Relaxed crystal structures

BiCuP2Se6 (R-3), relaxed in r2SCAN+rVV10:
{"group": "R-3", "cell": {"a": 6.566, "c": 80.957}, "sites": [["Bi", "6c", 0, 0, 0.0454], ["Bi", "6c", 0, 0, 0.2047], ["Cu", "6c", 0, 0, 0.3585], ["Cu", "6c", 0, 0, 0.4423], ["P", "6c", 0, 0, 0.1117], ["P", "6c", 0, 0, 0.1397], ["P", "6c", 0, 0, 0.2769], ["P", "6c", 0, 0, 0.3049], ["Se", "18f", 0.0198, 0.3405, 0.7695], ["Se", "18f", 0.0088, 0.3833, 0.1864], ["Se", "18f", 0.0156, 0.3278, 0.6861], ["Se", "18f", 0.0119, 0.6233, 0.0634]]}

CuGa2PS2 (I-4m2), relaxed in r2SCAN+rVV10:
{"group": "I-4m2", "cell": {"a": 3.766, "c": 16.046}, "sites": [["Cu", "2a", 0, 0, 0], ["Ga", "4e", 0, 0, 0.3354], ["P", "2d", 0, 0.5, 0.75], ["S", "4f", 0, 0.5, 0.0804]]}

K3Cu3P2 (R-3m), relaxed in optB86b-vdW:
{"group": "R-3m", "cell": {"a": 5.631, "c": 19.833}, "sites": [["K", "6c", 0, 0, 0.0912], ["K", "3b", 0, 0, 0.5], ["Cu", "9e", 0.5, 0, 0], ["P", "6c", 0, 0, 0.2546]]}

CuGa3P2S2 (P-4m2), relaxed in r2SCAN+rVV10:
{"group": "P-4m2", "cell": {"a": 3.793, "c": 10.699}, "sites": [["Cu", "1a", 0, 0, 0], ["Ga", "2f", 0.5, 0.5, 0.2447], ["Ga", "1d", 0, 0, 0.5], ["P", "2g", 0, 0.5, 0.6282], ["S", "2g", 0, 0.5, 0.1193]]}

CuZnSiPSe2 (I-42d), relaxed in r2SCAN+rVV10:
{"group": "I-42d", "cell": {"a": 5.442, "c": 32.647}, "sites": [["Cu", "4a", 0, 0, 0], ["Cu", "4b", 0, 0, 0.5], ["Zn", "8c", 0, 0, 0.1644], ["Si", "8c", 0, 0, 0.3362], ["P", "8d", 0.7386, 0.25, 0.125], ["Se", "16e", 0.2617, 0.2334, 0.0427]]}

Cu2GaAl3P2Se4 (C2), relaxed in r2SCAN+rVV10:
{"group": "C2", "cell": {"a": 5.495, "b": 16.729, "c": 5.495, "beta": 90.06}, "sites": [["Cu", "2a", 0, -0.0001, 0], ["Cu", "2b", 0, 0.5, 0.5], ["Al", "2a", 0, 0.6694, 0], ["Al", "2b", 0, 0.1695, 0.5], ["Al", "2b", 0, 0.8325, 0.5], ["Ga", "2a", 0, 0.3286, 0], ["P", "4c", 0.2521, 0.2501, 0.748], ["Se", "4c", 0.2498, 0.0842, 0.2501], ["Se", "4c", 0.2494, 0.4173, 0.2495]]}

K2CuP (Cmcm), relaxed in optB86b-vdW:
{"group": "Cmcm", "cell": {"a": 9.754, "b": 7.349, "c": 5.694}, "sites": [["K", "8g", 0.1695, 0.6434, 0.25], ["Cu", "4a", 0, 0, 0], ["P", "4c", 0, 0.2366, 0.25]]}

Cu3Ga5P2Se6 (I-43m), relaxed in r2SCAN+rVV10:
{"group": "I-43m", "cell": {"a": 11.058}, "sites": [["Cu", "12d", 0.25, 0.5, 0], ["Ga", "12e", 0.2428, 0, 0], ["Ga", "8c", 0.2521, 0.2521, 0.2521], ["P", "8c", 0.1267, 0.1267, 0.1267], ["Se", "24g", 0.3773, 0.3773, 0.1231]]}

Cu3Ga3Al2P2Se6 (I-43m), relaxed in r2SCAN+rVV10:
{"group": "I-43m", "cell": {"a": 11.052}, "sites": [["Cu", "12d", 0.25, 0.5, 0], ["Ga", "12e", 0.2419, 0, 0], ["Al", "8c", 0.2532, 0.2532, 0.2532], ["P", "8c", 0.1273, 0.1273, 0.1273], ["Se", "24g", 0.3769, 0.3769, 0.1245]]}

Cu3In2Ga3P2S6 (I-43m), relaxed in r2SCAN+rVV10:
{"group": "I-43m", "cell": {"a": 10.878}, "sites": [["Cu", "12d", 0.25, 0.5, 0], ["Ga", "12e", 0.2517, 0, 0], ["In", "8c", 0.2564, 0.2564, 0.2564], ["P", "8c", 0.1236, 0.1236, 0.1236], ["S", "24g", 0.3834, 0.3834, 0.1171]]}

Cu3In2Ga3P2S6 (P-4m2), relaxed in r2SCAN+rVV10:
{"group": "P-4m2", "cell": {"a": 3.843, "c": 21.755}, "sites": [["Cu", "1a", 0, 0, 0], ["Cu", "2e", 0, 0, 0.258], ["In", "2f", 0.5, 0.5, 0.1287], ["Ga", "2f", 0.5, 0.5, 0.376], ["Ga", "1d", 0, 0, 0.5], ["P", "2g", 0, 0.5, 0.5624], ["S", "2g", 0, 0.5, 0.0572], ["S", "2g", 0, 0.5, 0.7997], ["S", "2g", 0, 0.5, 0.3151]]}

Cu3In2Ga3P2S6 (I-42m), relaxed in r2SCAN+rVV10:
{"group": "I-42m", "cell": {"a": 10.816, "c": 10.984}, "sites": [["Cu", "4d", 0, 0.5, 0.25], ["Cu", "8g", 0.2427, 0, 0.5], ["In", "8f", 0.2581, 0, 0], ["Ga", "4e", 0, 0, 0.2587], ["Ga", "8i", 0.2553, 0.2553, 0.2572], ["P", "8i", 0.1279, 0.1279, 0.1402], ["S", "8i", 0.3752, 0.3752, 0.1238], ["S", "16j", 0.1132, 0.3663, 0.3703]]}

Cu3In3Ga2P2S6 (I-42m), relaxed in r2SCAN+rVV10:
{"group": "I-42m", "cell": {"a": 11.01, "c": 10.951}, "sites": [["Cu", "4d", 0, 0.5, 0.25], ["Cu", "8g", 0.2577, 0, 0.5], ["Ga", "8f", 0.2548, 0, 0], ["In", "4e", 0, 0, 0.2549], ["In", "8i", 0.2569, 0.2569, 0.2561], ["P", "8i", 0.1294, 0.1294, 0.1169], ["S", "8i", 0.3755, 0.3755, 0.106], ["S", "16j", 0.1176, 0.3852, 0.3805]]}

Cu3In3Ga2P2S6 (P-42c), relaxed in r2SCAN+rVV10:
{"group": "P-42c", "cell": {"a": 10.984, "c": 11.003}, "sites": [["Cu", "2e", 0, 0, 0], ["Cu", "2f", 0.5, 0.5, 0], ["Cu", "4j", 0, 0.2573, 0.25], ["Cu", "4i", 0.7504, 0.5, 0.25], ["In", "4g", 0.7537, 0, 0.25], ["In", "8n", 0.7539, 0.2592, 0.5068], ["Ga", "4h", 0.5, 0.2561, 0.25], ["Ga", "4m", 0, 0.5, 0.0048], ["P", "8n", 0.6158, 0.1306, 0.3794], ["S", "8n", 0.8914, 0.1274, 0.1261], ["S", "8n", 0.6169, 0.3848, 0.1344], ["S", "8n", 0.616, 0.8817, 0.6325]]}

Cu3In3Ga2P2S6 (Cm), relaxed in r2SCAN+rVV10:
{"group": "Cm", "cell": {"a": 11.017, "b": 15.513, "c": 9.518, "beta": 125.32}, "sites": [["Cu", "4b", 0.375, 0.1248, 0.75], ["Cu", "4b", 0.6199, 0.1218, 0.2426], ["Cu", "4b", 0.499, 0.249, 0.4997], ["In", "4b", 0.1215, 0.1292, 0.246], ["In", "2a", 0.5142, 0, 0.509], ["In", "2a", -0.0067, 0, 0.4829], ["In", "4b", 0.7365, 0.2568, -0.0115], ["Ga", "4b", 0.8671, 0.1255, 0.7368], ["Ga", "2a", 0.2489, 0, -0.0109], ["Ga", "2a", 0.7372, 0, -0.0133], ["P", "2a", 0.2562, 0, 0.2399], ["P", "2a", -0.0052, 0, 0.7475], ["P", "4b", 0.858, 0.1232, 0.9775], ["S", "4b", 0.1317, 0.1325, 0.5117], ["S", "4b", 0.2555, 0.2599, 0.26], ["S", "4b", 0.9768, 0.2496, 0.7278], ["S", "4b", 0.6289, 0.1334, 0.4911], ["S", "4b", 0.3796, 0.1172, -0.0048], ["S", "2a", 0.7309, 0, 0.2243], ["S", "2a", 0.4922, 0, 0.7554]]}
